Relaxed structures from a DFT study of one HF molecule in densified amorphous SiO2

They can include metastable forms, forms that only their symmetry keeps from distorting, and reference structures, such as a clean host or a free molecule. Many lattices were held, and may come from another functional. Learned potentials proposed many of the starting structures, and made any amorphous part.

A cell of the film with one added HF (1 F, 1 H, 80 O and 40 Si atoms), relaxed in r2SCAN+rVV10:
122
Lattice="11.7493 -0.0662 -0.1625 -0.0661 11.8733 -0.0341 -0.1629 -0.0379 11.2884" pbc="T T T"
O 8.033 5.301 -0.066
O 3.198 7.38 0.067
Si 2.006 6.305 0.243
O 0.62 7.158 0.334
O 2.198 9.862 0.415
F 9.208 1.431 0.503
Si 9.532 5.026 0.541
O 0.018 11.246 0.514
O 6.85 7.514 0.657
Si 3.423 8.851 0.666
Si 10.301 10.59 0.67
O 10.436 8.973 0.806
O 6.156 1.794 0.9
O 2.139 1.299 1.096
O 10.117 6.373 1.204
Si 11.18 7.585 1.17
O 6.192 11.125 1.2
O 2.186 5.341 1.533
O 9.334 3.902 1.648
O 9.907 11.374 2.037
Si 5.98 0.62 2.067
Si 6.869 7.55 2.266
O 3.545 8.57 2.274
O 11.654 1.625 2.408
Si 1.513 1.651 2.533
O 4.451 4.328 2.476
O 4.492 0.909 2.644
O 6.018 8.862 2.719
Si 2.848 4.525 2.767
O 8.371 7.798 2.824
O 0.118 7.93 2.765
O 6.277 6.17 2.866
Si 10.39 0.782 2.996
O 2.121 3.089 2.973
Si 8.772 3.402 3.063
O 7.147 3.68 3.108
O 9.153 1.828 3.211
Si 5.841 4.661 3.277
O 2.031 0.397 3.427
Si 4.564 9.056 3.435
O 6.81 0.359 3.452
Si 3.598 0.196 3.793
O 4.03 10.536 3.809
O 8.374 10.206 3.952
O 2.537 5.4 4.106
O 9.599 4.26 4.178
Si 8.655 8.634 4.186
Si -0.011 8.269 4.324
O 10.89 0.243 4.461
O 10.193 8.42 4.611
Si 7.307 11.243 4.578
O 0.951 9.53 4.732
O 5.321 4.538 4.801
O 4.832 8.254 4.839
O 0.558 6.998 5.12
O 3.666 0.936 5.239
O 0.403 4.47 5.33
Si 1.469 5.68 5.288
O 7.549 8.113 5.273
Si 10.606 4.03 5.431
O 6.222 10.355 5.434
O 8.102 0.248 5.72
Si 6.118 8.753 5.748
O 10.6 2.477 5.776
Si 11.223 1.004 5.86
O 7.499 4.567 6.134
Si 1.583 9.643 6.23
O 1.072 1.204 6.315
Si 5.885 4.478 6.293
Si 2.621 0.703 6.476
O 2.642 8.459 6.517
O 2.403 10.977 6.574
O 10.03 4.863 6.701
O 2.264 5.894 6.686
O 10.327 0.34 7.062
O 5.306 3.185 7.083
O 5.499 5.793 7.109
Si 8.706 0.56 7.161
Si 8.534 5.137 7.23
O 0.303 9.46 7.216
O 5.91 8.364 7.308
O 8.101 2.052 7.411
O 8.382 6.71 7.569
Si 2.573 7.224 7.56
O 3.372 1.417 7.721
Si 5.439 7.026 8.123
Si 4.18 2.755 8.174
O 3.087 3.961 8.267
O 8.706 9.273 8.363
O 8.058 11.661 8.427
O 3.884 7.17 8.475
O 10.668 7.58 8.464
O 8.139 4.358 8.617
O 1.424 7.544 8.641
Si 9.089 7.731 8.602
Si 0.21 8.587 8.576
Si 8.282 2.764 8.834
O 0.377 3.743 8.956
O 9.799 2.424 9.217
Si 1.934 3.971 9.398
Si 8.219 10.403 9.42
O 6.219 6.694 9.496
O 4.923 2.58 9.617
O 0.255 9.636 9.783
Si 11.02 3.189 9.901
O 7.371 2.138 10.043
O 1.633 0.091 10.105
O 8.645 7.416 10.119
O 6.826 9.927 10.106
O 5.403 0.133 10.228
O 1.945 5.322 10.241
O 2.375 2.673 10.268
Si 5.869 1.663 10.545
O 10.437 4.454 10.728
Si 7.31 6.694 10.684
O 9.185 10.756 10.662
Si 0.978 10.632 10.808
Si 1.472 1.509 10.898
O -0.018 2.132 10.973
Si 5.656 10.605 10.984
H 8.417 1.69 11.136
O 4.495 9.509 11.168
